Relaxed point defects in AgI (F-43m)

Each is one defect in a periodic cell, named by the atoms that it adds and removes. Nearby atoms may have rearranged, and its site needn't be the most stable one. Unless it was free, the lattice is the bulk crystal's, which may come from another functional.

One I vacancy (Ag27I26, charge +1), relaxed in r2SCAN+rVV10:
53
Lattice="9.7765 0 -9.7765 0 9.7765 -9.7765 9.7765 9.7765 0" pbc="T T T"
I 14.687 14.677 -17.858
I 17.908 17.897 -17.854
I 11.328 8.118 -14.653
I 8.127 11.325 -14.654
I 14.69 11.475 -14.65
I 17.915 14.669 -14.66
I 14.676 17.91 -14.662
I 11.476 14.676 -14.647
Ag 6.519 6.528 -13.04
Ag 13.034 6.53 -13.041
Ag 9.789 9.802 -12.974
Ag 13.026 13.033 -12.971
I 11.331 4.899 -11.437
I 8.133 8.13 -11.422
I 14.661 8.138 -11.409
I 4.903 11.329 -11.433
I 11.407 11.394 -11.384
I 17.902 11.478 -11.436
I 8.146 14.65 -11.412
I 14.676 14.668 -11.418
I 11.483 17.899 -11.431
Ag 9.789 6.593 -9.774
Ag 6.584 9.806 -9.77
Ag 13.035 9.778 -9.778
Ag 9.773 13.041 -9.787
Ag 16.228 13.033 -9.766
Ag 13.022 16.234 -9.764
I 8.121 4.902 -8.229
I 4.902 8.121 -8.232
I 11.403 8.159 -8.152
I 14.636 11.395 -8.154
I 11.406 14.619 -8.153
I 8.175 11.397 -8.149
Ag 3.268 3.268 -6.515
Ag 6.512 6.53 -6.526
Ag 13.028 6.59 -6.529
Ag 9.774 9.777 -6.522
Ag 16.232 9.8 -6.532
Ag 6.589 13.037 -6.534
Ag 9.798 16.233 -6.536
Ag 9.191 3.848 -5.942
Ag 3.853 9.187 -5.928
I 4.886 4.882 -4.891
I 8.147 8.134 -4.898
I 11.403 11.396 -4.925
Ag 6.518 3.258 -3.264
Ag 9.775 6.528 -3.256
Ag 6.522 9.772 -3.262
Ag 13.029 9.803 -3.332
Ag 9.796 13.035 -3.333
Ag 3.843 3.848 -0.591
Ag 9.183 9.188 -0.601
Ag 6.525 6.528 -0.007

One I vacancy (Ag27I26, charge -1), relaxed in r2SCAN+rVV10:
53
Lattice="9.7765 0 -9.7765 0 9.7765 -9.7765 9.7765 9.7765 0" pbc="T T T"
Ag 16.289 16.318 -19.431
Ag 12.437 12.255 -18.952
Ag 10.371 10.373 -18.945
I 14.522 14.523 -18.059
I 18.051 18.063 -18.017
Ag 12.34 10.281 -16.98
Ag 10.461 12.35 -16.972
Ag 9.77 6.609 -16.276
Ag 6.576 9.793 -16.273
Ag 16.187 13.071 -16.277
Ag 13.036 16.198 -16.285
I 11.517 8.294 -14.806
I 14.551 11.276 -14.789
I 8.27 11.528 -14.806
I 11.256 14.485 -14.843
I 17.936 14.649 -14.671
I 14.632 17.928 -14.675
Ag 13.049 13.065 -13.159
Ag 9.767 9.806 -13.115
Ag 9.878 16.286 -13.065
Ag 6.512 6.534 -13.036
Ag 12.936 6.546 -13.036
Ag 3.256 9.8 -12.954
Ag 16.314 9.88 -13.028
Ag 6.519 12.945 -13.04
Ag 9.777 3.298 -12.922
I 14.684 8.133 -11.419
I 8.161 8.156 -11.398
I 11.415 11.416 -11.434
I 14.647 14.641 -11.402
I 8.121 14.684 -11.426
I 11.552 4.764 -11.271
I 18.076 11.285 -11.26
I 4.743 11.529 -11.263
I 11.289 18.035 -11.296
Ag 6.619 3.291 -9.792
Ag 9.78 6.437 -9.786
Ag 3.266 6.608 -9.793
Ag 6.456 9.796 -9.785
Ag 13.039 9.789 -9.784
Ag 9.767 13.058 -9.791
I 14.684 11.414 -8.155
I 11.41 8.126 -8.146
I 8.126 11.417 -8.14
I 11.403 14.684 -8.149
I 8.3 4.736 -8.026
I 4.755 8.28 -8.047
Ag 6.537 6.531 -6.646
Ag 3.274 3.288 -6.506
Ag 9.778 9.789 -6.516
I 4.912 4.913 -4.877
I 8.136 8.123 -4.887
I 11.398 11.418 -4.87

One Ag vacancy (Ag26I27, charge -1), relaxed in r2SCAN+rVV10:
53
Lattice="9.7765 0 -9.7765 0 9.7765 -9.7765 9.7765 9.7765 0" pbc="T T T"
Ag 12.948 12.967 -19.454
Ag 16.343 16.377 -19.468
I 11.223 11.23 -18.109
I 18.044 18.042 -18.048
I 14.654 14.645 -17.947
Ag 12.933 9.881 -16.385
Ag 9.877 12.969 -16.387
Ag 19.466 16.365 -16.354
Ag 16.364 19.489 -16.357
Ag 16.274 13.046 -16.279
Ag 13.044 16.292 -16.281
I 11.4 8.134 -14.69
I 8.145 11.409 -14.693
I 14.65 11.353 -14.675
I 11.382 14.645 -14.671
I 17.94 14.643 -14.663
I 14.666 17.935 -14.67
Ag 9.773 9.791 -13.062
Ag 13.051 13.049 -13.05
Ag 13.029 6.542 -13.028
Ag 16.375 9.889 -12.964
Ag 6.529 13.042 -13.026
Ag 16.282 16.29 -13.046
Ag 9.861 16.37 -12.971
Ag 12.976 19.494 -12.975
Ag 19.461 12.978 -12.947
I 11.411 4.859 -11.411
I 8.14 8.135 -11.41
I 14.687 8.144 -11.416
I 4.862 11.409 -11.409
I 11.404 11.4 -11.407
I 14.671 14.641 -11.385
I 8.139 14.685 -11.407
I 11.295 18.041 -11.287
I 18.086 11.24 -11.249
Ag 16.384 12.965 -9.868
Ag 12.984 16.368 -9.858
Ag 9.777 6.501 -9.777
Ag 6.487 9.788 -9.775
Ag 13.064 9.789 -9.775
Ag 9.776 13.075 -9.776
I 8.141 4.857 -8.146
I 4.861 8.138 -8.142
I 11.407 8.137 -8.146
I 8.146 11.398 -8.146
I 14.689 11.405 -8.145
I 11.411 14.682 -8.146
Ag 6.527 6.54 -6.525
Ag 9.779 9.788 -6.488
Ag 13.028 13.041 -6.526
I 4.886 4.882 -4.89
I 8.144 8.135 -4.865
I 11.406 11.409 -4.865

One interstitial I atom (Ag27I28, charge +1), loosely relaxed in r2SCAN+rVV10:
55
Lattice="9.7765 0 -9.7765 0 9.7765 -9.7765 9.7765 9.7765 0" pbc="T T T"
I 14.72 14.64 -17.797
I 17.724 17.701 -17.845
I 11.177 10.471 -17.09
I 8.055 11.387 -14.676
I 11.435 14.598 -14.72
I 11.324 7.964 -14.563
I 14.743 11.401 -14.58
I 17.893 14.584 -14.574
I 14.597 17.909 -14.628
Ag 9.735 9.821 -13.088
Ag 13.002 13.014 -13.009
Ag 9.936 16.326 -13.04
Ag 16.233 16.283 -13.037
Ag 9.733 3.214 -12.919
I 11.329 5.075 -11.477
I 8.099 8.153 -11.472
I 4.953 11.398 -11.476
I 8.234 14.669 -11.458
I 14.683 8.193 -11.35
I 11.368 11.353 -11.44
I 14.617 14.63 -11.411
I 17.896 11.321 -11.328
I 11.435 17.964 -11.341
Ag 6.607 9.86 -9.786
Ag 9.807 13.044 -9.803
Ag 16.245 13.012 -9.796
Ag 9.471 19.192 -9.81
Ag 9.646 6.641 -9.701
Ag 12.988 9.836 -9.748
Ag 13.003 16.243 -9.746
I 11.355 2.738 -9.246
I 4.918 8.152 -8.259
I 7.989 4.959 -8.179
I 11.39 8.143 -8.152
I 8.227 11.385 -8.15
I 14.634 11.387 -8.126
I 11.375 14.641 -8.132
Ag 13.009 6.573 -6.535
Ag 9.83 9.806 -6.484
Ag 16.237 9.753 -6.51
Ag 6.616 12.956 -6.516
Ag 13.003 13.03 -6.517
Ag 9.698 16.194 -6.508
Ag 6.444 6.686 -6.428
Ag 9.434 3.565 -6.33
Ag 3.797 9.191 -5.95
I 4.899 4.864 -4.929
I 8.233 8.115 -4.866
I 11.37 11.461 -4.841
Ag 6.549 3.347 -3.258
Ag 3.472 6.543 -3.252
Ag 6.602 9.707 -3.255
Ag 12.987 9.833 -3.274
Ag 4.056 4.105 -0.767
Ag 6.422 6.341 -0.144

One interstitial I atom (Ag27I28, charge -1), relaxed in r2SCAN+rVV10:
55
Lattice="9.7765 0 -9.7765 0 9.7765 -9.7765 9.7765 9.7765 0" pbc="T T T"
I 14.703 14.65 -18.337
I 11.396 11.386 -17.938
I 17.942 17.934 -17.937
Ag 13.061 16.294 -16.267
I 14.684 10.964 -14.675
I 14.654 14.633 -14.657
I 18.328 14.642 -14.702
I 14.656 18.339 -14.681
I 11.401 8.15 -14.619
I 8.156 11.393 -14.623
I 10.97 14.661 -14.643
Ag 16.236 16.304 -13.06
Ag 9.763 9.772 -12.998
Ag 13.014 13.072 -12.995
I 8.113 8.09 -11.452
I 11.394 4.923 -11.395
I 14.617 8.15 -11.4
I 4.931 11.388 -11.396
I 11.416 11.394 -11.422
I 17.942 11.381 -11.394
I 8.151 14.614 -11.4
I 11.391 17.937 -11.392
I 14.64 14.657 -10.967
Ag 9.781 0.014 -9.771
Ag 9.774 6.576 -9.778
Ag 6.565 9.768 -9.794
Ag 12.999 9.776 -9.764
Ag 9.784 13.017 -9.783
Ag 6.613 3.175 -9.685
Ag 3.156 6.628 -9.661
I 8.159 4.922 -8.159
I 4.937 8.149 -8.157
I 8.149 11.393 -8.154
I 14.623 11.392 -8.16
I 11.398 14.614 -8.153
I 11.437 8.098 -8.123
Ag 6.614 0.117 -6.611
Ag 9.688 3.178 -6.605
Ag 0.107 6.62 -6.603
Ag 3.169 9.686 -6.606
Ag 9.792 9.774 -6.56
Ag 3.265 3.269 -6.51
Ag 6.519 6.521 -6.518
Ag 6.533 13.029 -6.522
I 4.89 4.885 -4.89
I 8.156 8.148 -4.941
I 11.394 11.39 -4.932
Ag 6.513 3.269 -3.262
Ag 3.263 6.52 -3.258
Ag 3.17 0.114 -3.169
Ag 0.091 3.187 -3.176
Ag 9.664 6.627 -3.158
Ag 6.616 9.678 -3.163
Ag 3.181 3.186 -0.087
Ag 6.616 6.626 -0.106

One interstitial Ag atom (Ag28I27, charge +1), relaxed in r2SCAN+rVV10:
55
Lattice="9.7765 0 -9.7765 0 9.7765 -9.7765 9.7765 9.7765 0" pbc="T T T"
I 11.408 11.397 -17.926
I 14.661 14.645 -17.947
I 17.921 17.908 -17.92
I 11.406 8.131 -14.656
I 8.14 11.396 -14.656
I 14.657 11.38 -14.662
I 11.392 14.644 -14.673
Ag 14.659 14.676 -14.651
I 17.936 14.654 -14.657
I 14.659 17.931 -14.674
Ag 9.78 9.785 -13.052
Ag 6.555 6.576 -13.002
Ag 13 13.006 -12.989
I 11.407 4.891 -11.41
I 14.653 8.133 -11.409
I 8.166 8.162 -11.386
I 4.9 11.394 -11.415
I 11.386 11.378 -11.387
I 17.924 11.396 -11.406
I 8.146 14.643 -11.41
I 14.675 14.655 -11.393
I 11.412 17.907 -11.412
Ag 9.777 6.514 -9.776
Ag 0.005 9.778 -9.777
Ag 6.507 9.789 -9.771
Ag 13.052 9.783 -9.777
Ag 9.774 13.054 -9.773
Ag 6.547 3.24 -9.742
Ag 3.234 6.549 -9.741
I 11.387 8.159 -8.166
I 8.159 11.385 -8.16
I 8.141 4.892 -8.147
I 4.9 8.133 -8.147
I 14.652 11.399 -8.147
I 11.406 14.642 -8.146
Ag 13.003 6.55 -6.563
Ag 6.547 0.041 -6.549
Ag 9.74 3.239 -6.546
Ag 3.269 3.276 -6.508
Ag 0.032 6.546 -6.54
Ag 6.51 6.518 -6.506
Ag 3.235 9.749 -6.542
Ag 9.775 9.786 -6.505
Ag 6.546 13.011 -6.541
I 4.888 4.881 -4.888
I 8.147 8.132 -4.901
I 11.41 11.397 -4.903
Ag 6.511 3.276 -3.265
Ag 3.269 6.518 -3.267
Ag 3.232 0.04 -3.233
Ag 0.037 3.241 -3.234
Ag 9.749 6.549 -3.234
Ag 6.545 9.751 -3.234
Ag 3.237 3.238 -0.041
Ag 6.547 6.55 -0.033

I in place of one Ag atom (Ag26I28, charge -4), loosely relaxed in r2SCAN+rVV10:
54
Lattice="9.7765 0 -9.7765 0 9.7765 -9.7765 9.7765 9.7765 0" pbc="T T T"
Ag 13.114 13.206 -19.323
I 11.293 11.599 -18.087
I 14.829 14.634 -17.769
I 17.326 17.291 -17.292
Ag 6.898 9.973 -16.189
Ag 10.048 13.182 -16.25
Ag 13.399 16.185 -15.921
Ag 15.926 13.345 -15.439
I 14.032 11.057 -15.302
I 18.222 14.763 -14.603
I 8.431 11.483 -14.467
I 11.564 14.614 -14.501
I 14.808 18.155 -14.502
I 11.32 7.976 -14.281
Ag 13.916 13.359 -13.402
Ag 16.003 15.839 -13.32
Ag 19.268 12.711 -12.78
Ag 6.746 13.106 -12.819
I 16.637 11.724 -12.697
Ag 10.048 9.834 -12.635
Ag 3.349 9.961 -12.627
I 12.024 17.262 -12.019
I 14.511 7.876 -11.474
I 11.28 4.635 -11.373
I 8.125 8.118 -11.437
I 11.672 11.647 -11.304
I 8.312 14.775 -11.227
I 5.105 11.475 -11.133
I 14.723 14.772 -11.084
I 18.783 9.819 -10.507
Ag 16.541 12.683 -10.052
Ag 9.726 6.507 -9.797
Ag 12.952 9.667 -9.785
Ag 6.942 9.826 -9.503
Ag 10.021 13.197 -9.527
Ag 2.277 7.925 -9.359
I 8.182 4.607 -8.269
I 5.281 7.974 -8.243
I 14.849 11.184 -8.213
I 11.492 7.935 -8.049
I 8.251 11.645 -7.87
I 11.671 14.662 -7.883
Ag 0.436 7.913 -7.477
Ag 2.752 9.139 -7.043
Ag 12.857 12.512 -6.681
Ag 6.405 6.053 -6.592
Ag 9.773 9.671 -6.576
I 8.078 7.866 -5.04
I 4.895 4.427 -4.886
I 11.333 11.188 -4.677
Ag 5.796 9.234 -3.982
Ag 3.201 6.062 -3.375
Ag 9.256 7.641 -2.5
Ag 7.26 7.627 -0.497

I in place of one Ag atom (Ag26I28, charge -1, atomic moments summing to 0.8 μB), relaxed in r2SCAN+rVV10:
54
Lattice="9.7765 0 -9.7765 0 9.7765 -9.7765 9.7765 9.7765 0" pbc="T T T"
Ag 12.85 12.802 -19.195
I 11.024 10.704 -18.526
I 14.931 14.674 -18.249
I 18.015 17.923 -18.068
I 11.661 13.682 -16.711
Ag 12.777 9.846 -16.564
Ag 6.716 9.794 -16.452
Ag 13.255 16.118 -16.359
Ag 19.43 16.263 -16.372
I 14.469 11.413 -14.888
I 11.374 8.07 -14.752
I 14.805 17.902 -14.794
I 17.941 14.538 -14.674
I 8.114 11.376 -14.575
I 11.717 15.336 -13.9
Ag 16.143 9.981 -13.198
Ag 9.79 9.669 -13.064
Ag 16.296 16.254 -13.075
Ag 13.079 19.328 -13.06
Ag 12.88 6.434 -13.004
Ag 13.072 13.019 -13.029
I 14.623 8.141 -11.584
I 8.149 14.525 -11.523
I 11.385 4.707 -11.36
I 8.181 8.043 -11.384
I 17.977 11.062 -11.44
I 11.415 11.331 -11.449
I 14.815 14.546 -11.364
I 4.751 11.326 -11.341
I 11.356 18.003 -11.303
Ag 13.053 16.275 -9.964
Ag 16.425 12.707 -9.894
Ag 6.516 9.745 -9.829
Ag 13.008 9.662 -9.814
Ag 9.792 13.018 -9.8
Ag 9.762 6.338 -9.712
I 7.917 4.816 -8.2
I 4.835 8.114 -8.209
I 8.177 11.33 -8.178
I 14.62 11.302 -8.181
I 11.415 14.655 -8.214
I 11.45 7.99 -8.149
Ag 9.156 2.408 -7.276
Ag 9.847 9.711 -6.569
Ag 12.932 12.943 -6.587
Ag 6.476 13.05 -6.609
Ag 6.366 6.468 -6.507
I 7.997 8.191 -5.007
I 4.752 4.799 -4.907
I 11.42 11.285 -4.864
Ag 6.314 3.202 -3.221
Ag 9.69 12.87 -3.184
Ag 9.433 6.904 -3.015
Ag 6.701 6.705 -0.265

I in place of one Ag atom (Ag26I28, charge -3, atomic moments summing to 0.6 μB), loosely relaxed in r2SCAN+rVV10:
54
Lattice="9.7765 0 -9.7765 0 9.7765 -9.7765 9.7765 9.7765 0" pbc="T T T"
I 14.728 14.641 -17.964
I 11.454 11.579 -17.877
Ag 10.256 7.903 -17.171
I 17.358 17.122 -17.193
Ag 6.732 9.826 -16.399
Ag 9.819 13.044 -16.208
Ag 16.05 13.125 -15.971
Ag 13.305 16.086 -16.023
I 14.313 11.103 -15.019
I 18.054 14.574 -14.692
I 8.217 11.354 -14.59
I 11.369 14.643 -14.592
I 14.726 18.045 -14.599
I 11.325 7.969 -14.384
Ag 13.361 13.123 -13.276
Ag 16.104 15.966 -13.219
Ag 6.556 13.018 -12.995
Ag 3.157 9.829 -12.824
Ag 9.847 9.795 -12.827
I 17.228 11.709 -12.102
I 12.155 17.106 -11.984
I 8.058 8.034 -11.493
I 11.522 11.484 -11.378
I 8.187 14.596 -11.361
I 11.365 4.797 -11.349
I 14.668 8.046 -11.32
I 4.961 11.357 -11.333
I 14.622 14.588 -11.269
Ag 9.766 6.628 -9.787
Ag 16.346 12.942 -9.752
Ag 12.974 9.741 -9.737
Ag 6.727 9.798 -9.703
Ag 3.335 13.05 -9.739
Ag 9.909 13.093 -9.645
Ag 2.39 7.905 -9.301
I 8.213 4.792 -8.185
I 5.171 7.971 -8.223
I 11.499 8.009 -8.051
I 14.693 11.331 -8.106
I 11.451 14.794 -8.102
I 8.177 11.487 -8.031
Ag 2.858 9.253 -6.915
Ag 9.816 9.745 -6.575
Ag 12.939 13.026 -6.614
Ag 6.619 6.371 -6.446
I 4.892 4.765 -4.888
I 8.221 8.06 -4.878
I 11.446 11.334 -4.858
Ag 6.17 9.543 -3.588
Ag 3.334 6.374 -3.168
Ag 9.8 12.938 -3.204
Ag 9.372 7.368 -2.401
Ag 7.378 7.369 -0.41
I 9.388 9.372 -0.369

Ag in place of one I atom (Ag28I26, charge +2), loosely relaxed in r2SCAN+rVV10:
54
Lattice="9.7765 0 -9.7765 0 9.7765 -9.7765 9.7765 9.7765 0" pbc="T T T"
I 17.771 17.767 -18.026
I 14.644 14.627 -17.817
Ag 9.114 9.104 -15.635
I 14.7 11.507 -14.678
I 11.515 14.687 -14.671
I 17.931 14.704 -14.671
I 14.709 17.921 -14.667
I 11.506 7.992 -14.522
I 8.011 11.494 -14.521
Ag 6.517 6.522 -13.039
Ag 9.798 9.816 -12.952
Ag 13.055 13.056 -12.998
I 8.142 8.139 -11.452
I 14.719 8.274 -11.463
I 8.296 14.717 -11.463
I 11.309 4.858 -11.39
I 4.861 11.346 -11.385
I 11.437 11.419 -11.426
I 17.947 11.518 -11.438
I 14.692 14.668 -11.435
I 11.54 17.947 -11.431
Ag 9.804 6.642 -9.776
Ag 6.626 9.833 -9.794
Ag 13.042 9.83 -9.788
Ag 9.826 13.039 -9.798
Ag 16.258 13.06 -9.797
Ag 13.064 16.249 -9.806
I 8.156 4.906 -8.263
I 4.906 8.165 -8.278
I 11.444 8.193 -8.191
I 8.211 11.427 -8.19
I 14.677 11.425 -8.189
I 11.443 14.655 -8.195
Ag 6.61 6.642 -6.635
Ag 9.832 9.829 -6.573
Ag 13.057 13.052 -6.57
Ag 9.826 16.215 -6.562
Ag 13.031 6.642 -6.541
Ag 16.211 9.832 -6.535
Ag 6.644 13.035 -6.546
Ag 9.275 3.841 -6.016
Ag 3.861 9.253 -5.998
I 4.943 4.947 -5.047
I 11.447 11.431 -4.961
I 8.206 8.182 -4.95
Ag 13.054 9.836 -3.371
Ag 6.629 9.862 -3.35
Ag 9.818 13.043 -3.384
Ag 9.885 6.644 -3.338
Ag 3.562 6.223 -2.964
Ag 6.185 3.635 -2.931
Ag 4.13 4.179 -0.863
Ag 9.253 9.247 -0.605
Ag 6.225 6.225 -0.287

Ag in place of one I atom (Ag28I26, charge -2), relaxed in r2SCAN+rVV10:
54
Lattice="9.7765 0 -9.7765 0 9.7765 -9.7765 9.7765 9.7765 0" pbc="T T T"
Ag 16.285 16.369 -19.383
Ag 10.121 10.304 -18.058
I 14.693 14.646 -17.856
I 18.082 17.959 -17.814
Ag 12.423 11.13 -16.77
Ag 10.26 12.743 -16.783
Ag 6.632 9.808 -16.179
Ag 13.206 16.332 -16.204
Ag 16.441 13.387 -16.078
Ag 9.764 6.546 -15.94
I 14.53 11.497 -14.914
I 11.32 14.627 -14.855
I 11.549 8.374 -14.775
I 8.233 11.563 -14.661
I 14.724 18.02 -14.511
I 18.234 14.518 -14.301
Ag 15.851 9.621 -13.303
Ag 13.035 13.162 -13.16
Ag 12.857 6.567 -13.123
Ag 9.807 9.771 -13.092
Ag 16.391 16.233 -13.078
Ag 6.448 12.867 -12.926
Ag 3.268 9.933 -12.724
I 17.583 11.211 -11.783
I 11.637 17.228 -11.752
I 8.125 8.237 -11.359
I 11.45 11.451 -11.423
I 14.745 14.577 -11.388
I 14.583 8.071 -11.331
I 8.072 14.644 -11.321
I 11.577 5.072 -11.077
I 4.83 11.596 -11.075
Ag 16.488 12.862 -9.878
Ag 9.73 6.663 -9.653
Ag 6.468 9.797 -9.666
Ag 13.015 9.821 -9.71
Ag 9.818 13.042 -9.735
Ag 3.476 6.446 -9.615
Ag 11.607 2.404 -9.474
I 8.181 4.771 -8.155
I 14.737 11.392 -8.101
I 8.143 11.479 -8.05
I 11.38 14.703 -8.061
I 11.421 8.227 -7.98
I 4.688 8.347 -8.026
Ag 6.357 6.477 -6.786
Ag 3.324 3.322 -6.522
Ag 9.753 9.915 -6.351
I 7.997 8.089 -5.04
I 4.926 4.913 -4.817
I 11.514 11.462 -4.838
Ag 9.492 6.343 -3.471
Ag 0.736 2.586 -2.208
Ag 1.12 0.173 -1.128

Ag in place of one I atom (Ag28I26, charge -1, atomic moments summing to 0.6 μB), relaxed in r2SCAN+rVV10:
54
Lattice="9.7765 0 -9.7765 0 9.7765 -9.7765 9.7765 9.7765 0" pbc="T T T"
Ag 16.315 16.383 -19.43
Ag 10.136 10.299 -18.026
I 14.709 14.639 -17.902
I 18.096 17.94 -17.811
Ag 12.444 11.149 -16.823
Ag 10.193 12.74 -16.735
Ag 6.618 9.798 -16.186
Ag 13.213 16.323 -16.249
Ag 16.44 13.337 -16.138
Ag 9.778 6.481 -15.966
I 14.536 11.475 -14.943
I 11.541 8.34 -14.786
I 11.375 14.6 -14.848
I 8.254 11.535 -14.67
I 14.729 17.979 -14.527
I 18.222 14.451 -14.303
Ag 6.649 6.464 -13.075
Ag 12.978 6.622 -13.118
Ag 9.821 9.753 -13.079
Ag 13.031 13.077 -13.13
Ag 6.454 12.848 -12.901
Ag 3.271 9.822 -12.757
Ag 10.257 2.901 -12.168
I 17.706 11.114 -11.557
I 11.519 17.409 -11.593
I 14.641 8.145 -11.355
I 8.13 8.219 -11.356
I 11.424 11.445 -11.41
I 8.085 14.635 -11.357
I 14.736 14.567 -11.432
I 11.665 5.036 -11.061
I 4.732 11.544 -11.116
Ag 16.413 12.912 -9.833
Ag 9.739 6.626 -9.676
Ag 6.435 9.799 -9.694
Ag 13.015 9.834 -9.725
Ag 9.788 13.056 -9.724
Ag 3.47 6.398 -9.63
Ag 11.558 2.584 -9.419
I 8.188 4.781 -8.141
I 8.126 11.446 -8.075
I 14.712 11.389 -8.077
I 11.392 14.662 -8.05
I 11.439 8.199 -8.018
I 4.697 8.301 -8.043
Ag 6.37 6.479 -6.705
Ag 3.281 3.275 -6.457
Ag 9.776 9.885 -6.425
I 8.055 8.084 -5.012
I 4.928 4.866 -4.801
I 11.455 11.41 -4.752
Ag 6.203 9.695 -3.553
Ag 9.586 6.329 -3.47
Ag 1.03 0.439 -1.173
